Computed properties of CsNaCdS2 (P3m1)

CsNaCdS2 was modelled from CsLiCdS2 (P3m1; itself a constructed crystal) by replacing Li by Na.

Method
Structure relaxed by r2SCAN in the program VASP. Also run on that structure: the hybrid HSE06 (Quantum ESPRESSO).

Computing times, on virtual CPUs of a shared Intel Xeon server
Method | k-points | One run
r2SCAN (VASP) | 7×7×3 | not given
MS2 (GPAW) | 7×7×3 | 2.3 min on 2 CPUs
HLE17 (VASP) | 7×7×3 | not given
HSE06 (Quantum ESPRESSO) | 4×4×2 | not given
RS-DDH (VASP) | 4×4×2 | not given
One run is the wall time to compute the 5-atom cell from scratch, at fixed geometry with those k-points, plus any analysis of its bands, orbitals and charges, which differs between methods. One run of RS-DDH (VASP) leaves out the run for its permittivity.

The formation energy's elemental references include the S8 molecule. For the thermal conductivity, force constants were fitted to randomly displaced supercells, with k-meshes of their own, for the phonons' Boltzmann equation with three-phonon, four-phonon and isotope scattering. The crystal is perfect, ordered and at its 0 K volume, and conduction and scattering by electrons are left out. With r2SCAN or PBEsol, half of about 90 measured crystals came within a fifth and nine in ten within a factor of 2, not counting the softest and most anharmonic, for which no value is given. Heat that tunnels between modes is added, by Wigner's formula. Where no program gave Born charges under r2SCAN, PBEsol's were used, which in eleven tests changed a value by up to 4%. A random alloy can conduct several times less than an ordered one, and tens of times less if its masses differ widely. A learned potential lacks long-range dipole forces, and is typically 10 to 25% from DFT.

Properties
Band gap (eV): r2SCAN gives 1.60, HSE06 gives 2.05
Formation energy (eV/atom): r2SCAN gives −1.126
Volume per atom (Å³): r2SCAN gives 28.59
Mean lattice thermal conductivity at 300 K (W/(m K)): r2SCAN gives 1.66

In r2SCAN the gap is direct; the valence edge is mainly S p; the conduction edge is mainly Cd s and S s. All-electron LDA (VWN) in the program FLEUR disagrees on the band gap, giving 0.94 eV. Local-orbital PBEsol in the program GPAW disagrees on the band gap, giving 1.03 eV.

Stability
At 0 K, PBEsol in the program VASP finds no imaginary vibration at the zone centre.

Structure
The crystal is trigonal (P3m1). Its primitive cell in extended XYZ format, in Å:
5
Lattice="4.4598 0 0 -2.2299 3.8623 0 0 0 8.2997" pbc="T T T"
Na 0 2.575 2.94
S 0 2.575 5.751
S 2.23 1.287 2.355
Cd 2.23 1.287 4.89
Cs 0 0 8.271